Relaxed crystal structures

Ru2O2(SO4) (P2/c), relaxed in r2SCAN+rVV10:
{"group": "P2/c", "cell": {"a": 5.105, "b": 5.043, "c": 8.981, "beta": 96.49}, "sites": [["Ru", "2a", 0, 0, 0], ["Ru", "2b", 0.5, 0.5, 0], ["S", "2e", 0, 0.4586, 0.25], ["O", "4g", 0.1645, 0.2888, 0.162], ["O", "4g", 0.1803, 0.3624, 0.8451], ["O", "4g", 0.3045, 0.1982, 0.5204]]}

Ru2O2(SO4) (P42/mbc), relaxed in r2SCAN+rVV10:
{"group": "P4_2/mbc", "cell": {"a": 5.992, "c": 11.58}, "sites": [["Ru", "8h", -0.0317, 0.2091, 0], ["O", "8h", -0.3059, 0.0545, 0], ["S", "4b", 0, 0, 0.25], ["O", "16i", -0.0218, 0.203, 0.1774]]}

Ru2O2(SO4) (P21), relaxed in r2SCAN+rVV10:
{"group": "P2_1", "cell": {"a": 8.158, "b": 4.404, "c": 5.972, "beta": 79.42}, "sites": [["Ru", "2a", 0.1472, 0.4943, 0.0861], ["Ru", "2a", 0.1438, 0.5, 0.5927], ["O", "2a", 0.0339, 0.2738, 0.8637], ["O", "2a", 0.0503, 0.2639, 0.3639], ["O", "2a", 0.2447, 0.6721, 0.3155], ["O", "2a", 0.2507, 0.7603, 0.8132], ["O", "2a", 0.3462, 0.201, 0.9987], ["O", "2a", 0.3451, 0.207, 0.5823], ["S", "2a", 0.3939, 0.0276, 0.7763]]}

Ru2O2(SO4) (P-1), relaxed in r2SCAN+rVV10:
{"group": "P-1", "cell": {"a": 5.515, "b": 4.471, "c": 9.532, "alpha": 101.73, "beta": 108.92, "gamma": 88.35}, "sites": [["Ru", "2i", 0.909, 0.0509, 0.1456], ["Ru", "2i", 0.4266, 0.5514, 0.1451], ["O", "2i", 0.1858, 0.4044, 0.2414], ["O", "2i", 0.6804, 0.2896, 0.2135], ["O", "2i", 0.654, 0.7136, 0.0551], ["O", "2i", 0.1609, 0.8261, 0.0574], ["O", "2i", 1.0211, 0.8922, 0.3446], ["O", "2i", 0.4711, 0.8178, 0.3579], ["S", "2i", 0.243, 0.6879, 0.3898]]}

Ru2O2(SO4) (P-1), relaxed in r2SCAN+rVV10:
{"group": "P-1", "cell": {"a": 5.457, "b": 4.481, "c": 37.752, "alpha": 91.94, "beta": 93.83, "gamma": 89.64}, "sites": [["Ru", "2i", 0.8533, 1.0088, 0.034], ["Ru", "2i", 0.3532, 0.5088, 0.0339], ["Ru", "2i", 0.5588, 1.0267, 0.1017], ["Ru", "2i", 0.0603, 0.5268, 0.1017], ["Ru", "2i", 0.2637, 1.0453, 0.17], ["Ru", "2i", 0.7658, 0.5468, 0.1691], ["Ru", "2i", 0.9615, 1.0562, 0.2379], ["Ru", "2i", 0.4816, 0.56, 0.2374], ["O", "2i", 0.6381, 0.6994, 0.0134], ["O", "2i", 0.1383, 0.808, 0.0132], ["O", "2i", 0.0686, 0.3183, 0.0545], ["O", "2i", 0.5676, 0.2101, 0.0547], ["O", "2i", 0.3445, 0.7167, 0.0812], ["O", "2i", 0.8451, 0.8254, 0.0811], ["O", "2i", 0.775, 0.3362, 0.1224], ["O", "2i", 0.2735, 0.2275, 0.1228], ["O", "2i", 1.0519, 0.7348, 0.1492], ["O", "2i", 0.5505, 0.846, 0.1488], ["O", "2i", 0.4788, 0.3631, 0.1897], ["O", "2i", 0.9797, 0.2466, 0.1914], ["O", "2i", 0.7511, 0.7567, 0.2156], ["O", "2i", 0.2562, 0.862, 0.2177], ["O", "2i", 0.1979, 0.3754, 0.2612], ["O", "2i", 0.7018, 0.2754, 0.2523], ["O", "2i", 0.9842, 0.8234, 0.2845], ["O", "2i", 0.4318, 0.7617, 0.2872], ["S", "2i", 0.1902, 0.6109, 0.2953], ["S", "2i", 0.6891, 0.0375, 0.3496], ["O", "2i", 0.7125, 0.3025, 0.3297], ["O", "2i", 0.9148, 0.8921, 0.3618], ["S", "2i", 0.1824, 0.6008, 0.4138], ["O", "2i", 0.3709, 0.5121, 0.3907], ["O", "2i", -0.0097, 0.3874, 0.4182], ["S", "2i", 0.7346, 0.2055, 0.4757], ["O", "2i", 0.4771, 0.2646, 0.4672], ["O", "2i", 0.8189, 0.9079, 0.4672]]}

Ru2O3(SO4) (P-1), relaxed in r2SCAN+rVV10:
{"group": "P-1", "cell": {"a": 5.531, "b": 4.478, "c": 9.844, "alpha": 101.3, "beta": 73.92, "gamma": 88.17}, "sites": [["Ru", "2i", 0.7583, 0.0509, 0.1383], ["Ru", "2i", 0.2773, 0.5529, 0.1389], ["O", "2i", 0.9388, 0.404, 0.2318], ["O", "2i", 0.4631, 0.2926, 0.2006], ["O", "2i", 0.5969, 0.7142, 0.0527], ["O", "2i", 0.1019, 0.8256, 0.054], ["O", "2i", 0.6639, 0.8849, 0.3264], ["O", "2i", 0.0962, 0.8281, 0.3414], ["O", "2i", 0.745, 0.6026, 0.4972], ["S", "2i", 0.8474, 0.6902, 0.3644]]}

Ru2O2(SO4) (Pnma), relaxed in r2SCAN+rVV10:
{"group": "Pbnm", "cell": {"a": 5.023, "b": 9.001, "c": 8.945}, "sites": [["Ru", "8d", 0.8916, 0.15, 0.0688], ["S", "4c", 0.4105, 0.9425, 0.25], ["O", "4c", 0.6698, 0.0204, 0.25], ["O", "4c", 0.44, 0.7746, 0.25], ["O", "8d", 0.2641, 0.9845, 0.1126], ["O", "8d", 0.6162, 0.2834, 0.0781]]}

Ru2O2(SO4) (P-1), relaxed in r2SCAN+rVV10:
{"group": "P-1", "cell": {"a": 5.493, "b": 4.472, "c": 35.463, "alpha": 88.12, "beta": 86.66, "gamma": 89.13}, "sites": [["Ru", "2i", 0.6811, 0.7211, 0.2391], ["Ru", "2i", 0.0357, 0.7413, 0.1661], ["Ru", "2i", 0.1827, 0.223, 0.2381], ["Ru", "2i", 0.5346, 0.2393, 0.1671], ["Ru", "2i", 0.3202, 0.6924, 0.3112], ["Ru", "2i", 0.3967, 0.77, 0.0941], ["Ru", "2i", 0.8423, 0.1977, 0.3106], ["Ru", "2i", 0.8756, 0.2657, 0.0945], ["O", "2i", 0.4845, 0.4244, 0.217], ["O", "2i", 0.2327, 0.038, 0.1882], ["O", "2i", 0.9854, 0.533, 0.2162], ["O", "2i", 0.7316, 0.9294, 0.1891], ["O", "2i", 0.8816, 1.0262, 0.2599], ["O", "2i", 0.8359, 0.4358, 0.1454], ["O", "2i", 0.3796, 0.9117, 0.262], ["O", "2i", 0.3376, 0.5512, 0.1433], ["O", "2i", 0.1276, 0.4085, 0.2874], ["O", "2i", 0.5894, 0.0544, 0.1177], ["O", "2i", 0.632, 0.5088, 0.2896], ["O", "2i", 0.0846, 0.9536, 0.1156], ["O", "2i", 0.5414, 0.9951, 0.3368], ["O", "2i", 0.1764, 0.4667, 0.069], ["O", "2i", 0.0511, 0.9062, 0.3265], ["O", "2i", 0.666, 0.5564, 0.079], ["O", "2i", 0.3051, 0.4271, 0.3607], ["O", "2i", 0.4114, 0.0342, 0.0448], ["O", "2i", 0.748, 0.3759, 0.3632], ["O", "2i", 0.9693, 0.0918, 0.0417], ["O", "2i", 0.4694, 1.0745, 0.4062], ["O", "2i", 0.2564, 0.3968, -0.0002], ["S", "2i", 0.5079, 0.2195, 0.3705], ["S", "2i", 0.2106, 0.2443, 0.0349], ["O", "2i", 0.984, 0.8737, 0.4064], ["S", "2i", 0.9034, 0.6367, 0.4323], ["O", "2i", 0.0865, 0.4705, 0.4521], ["S", "2i", 0.6519, 0.0932, 0.496]]}

Ru2O2(SO4) (P1), relaxed in r2SCAN+rVV10:
{"group": "P1", "cell": {"a": 5.489, "b": 4.471, "c": 36.127, "alpha": 85.83, "beta": 81.54, "gamma": 89.2}, "sites": [["Ru", "1a", 0.5616, 0.7211, 0.2391], ["Ru", "1a", 0.9586, 0.7641, 0.1666], ["Ru", "1a", 0.0635, 0.2235, 0.2381], ["Ru", "1a", 0.4569, 0.2618, 0.1676], ["Ru", "1a", 0.1584, 0.6703, 0.3105], ["Ru", "1a", 0.3616, 0.8151, 0.0951], ["Ru", "1a", 0.6801, 0.1745, 0.3101], ["Ru", "1a", 0.8403, 0.3107, 0.0955], ["Ru", "1a", 0.4777, 0.4272, 0.7642], ["Ru", "1a", 0.0806, 0.3842, 0.8367], ["Ru", "1a", 0.9759, 0.9248, 0.7652], ["Ru", "1a", 0.5824, 0.8865, 0.8357], ["Ru", "1a", 0.8811, 0.4782, 0.6929], ["Ru", "1a", 0.6776, 0.3332, 0.9081], ["Ru", "1a", 0.3593, 0.974, 0.6931], ["Ru", "1a", 0.199, 0.8376, 0.9078], ["O", "1a", 0.3779, 0.4311, 0.2171], ["O", "1a", 0.1425, 0.0544, 0.1885], ["O", "1a", 0.8791, 0.5404, 0.2163], ["O", "1a", 0.6411, 0.9449, 0.1894], ["O", "1a", 0.7496, 0.0195, 0.2598], ["O", "1a", 0.7711, 0.465, 0.146], ["O", "1a", 0.2461, 0.9043, 0.2617], ["O", "1a", 0.2739, 0.5811, 0.144], ["O", "1a", 0.9797, 0.3925, 0.2872], ["O", "1a", 0.5404, 0.0924, 0.1185], ["O", "1a", 0.4832, 0.4931, 0.2893], ["O", "1a", 0.037, 0.992, 0.1164], ["O", "1a", 0.3635, 0.9658, 0.3356], ["O", "1a", 0.1561, 0.5196, 0.0702], ["O", "1a", 0.8794, 0.8778, 0.3262], ["O", "1a", 0.6399, 0.6065, 0.0801], ["O", "1a", 0.1163, 0.3922, 0.3595], ["O", "1a", 0.4051, 0.0947, 0.0462], ["O", "1a", 0.5562, 0.3303, 0.3628], ["O", "1a", 0.9644, 0.153, 0.043], ["O", "1a", 0.2403, 0.0159, 0.4044], ["O", "1a", 0.2761, 0.471, 1.0014], ["O", "1a", 0.6613, 0.7173, 0.7862], ["O", "1a", 0.8968, 1.0937, 0.8147], ["O", "1a", 0.1601, 0.6078, 0.7869], ["O", "1a", 0.3982, 0.2035, 0.8139], ["O", "1a", 0.2898, 1.1285, 0.7435], ["O", "1a", 0.2681, 0.6834, 0.8572], ["O", "1a", 0.7937, 0.2445, 0.7416], ["O", "1a", 0.7653, 0.5671, 0.8593], ["O", "1a", 0.0595, 0.7565, 0.7161], ["O", "1a", 0.4988, 1.0559, 0.8847], ["O", "1a", 0.5559, 0.655, 0.714], ["O", "1a", 1.0022, 0.1563, 0.8868], ["O", "1a", 0.6761, 0.1817, 0.6683], ["O", "1a", 0.8831, 0.6287, 0.9331], ["O", "1a", 0.1605, 0.2714, 0.677], ["O", "1a", 0.3993, 0.5418, 0.9232], ["O", "1a", 0.9237, 0.7565, 0.6439], ["O", "1a", 0.6342, 1.0537, 0.9571], ["O", "1a", 0.4846, 0.8219, 0.6399], ["O", "1a", 0.0748, 0.9954, 0.9602], ["O", "1a", 0.8026, 1.1421, 0.5998], ["O", "1a", 0.7631, 0.6774, 0.0018], ["S", "1a", 0.3107, 0.1761, 0.3695], ["S", "1a", 0.21, 0.3077, 0.0363], ["S", "1a", 0.7306, 0.9732, 0.6341], ["S", "1a", 0.8292, 0.8407, 0.967], ["O", "1a", 0.7245, 0.7968, 0.4141], ["S", "1a", 0.7813, 0.51, 0.4317], ["O", "1a", 0.9818, 0.5009, 0.4535], ["S", "1a", 0.2825, 0.298, 0.531], ["O", "1a", 0.3506, 0.1618, 0.5652], ["O", "1a", 0.4626, 0.4299, 0.5015], ["S", "1a", -0.0055, 0.6417, 0.5449], ["S", "1a", 0.0665, 0.97, 0.5058]]}

Ru2O2(SO4) (P212121), relaxed in r2SCAN+rVV10:
{"group": "P2_12_12_1", "cell": {"a": 4.512, "b": 6.244, "c": 29.655}, "sites": [["Ru", "4a", 0.0107, 0.1267, 0.39], ["Ru", "4a", 0.0146, 0.6217, 0.3891], ["Ru", "4a", 0.0151, 0.6255, 0.5374], ["Ru", "4a", 0.0158, 0.1249, 0.5372], ["S", "4a", 0.0003, 0.6278, 0.8271], ["S", "4a", 0.156, 0.3983, 0.2039], ["O", "4a", 0.0669, 0.2055, 0.2267], ["O", "4a", 0.073, 0.1334, 0.7196], ["O", "4a", 0.129, 0.3733, 0.1518], ["O", "4a", 0.152, 0.4263, 0.8403], ["O", "4a", 0.1607, 0.827, 0.8406], ["O", "4a", 0.1737, 0.8748, 0.9928], ["O", "4a", 0.1742, 0.3755, 0.9926], ["O", "4a", 0.1882, 0.3744, 0.4202], ["O", "4a", 0.2, 0.3787, 0.5676], ["O", "4a", 0.2022, 0.8711, 0.568], ["O", "4a", 0.212, 0.8723, 0.1441], ["O", "4a", 0.2093, 0.8742, 0.4165]]}

Ru2O2(SO4) (P21/c), relaxed in r2SCAN+U:
{"group": "P2_1/c", "cell": {"a": 6.258, "b": 4.686, "c": 13.688, "beta": 103.1}, "sites": [["Ru", "4e", 0.0817, 0.1717, 0.1713], ["Ru", "4e", 0.4102, 0.6752, 0.3279], ["S", "4e", 0.2291, 0.1806, 0.4583], ["O", "4e", 0.0148, 0.1826, 0.9272], ["O", "4e", 0.1296, 0.512, 0.2522], ["O", "4e", 0.2086, 0.6212, 0.9181], ["O", "4e", 0.285, 0.1614, 0.5709], ["O", "4e", 0.3727, 0.5052, 0.7388], ["O", "4e", 0.4121, 0.1838, 0.9265]]}
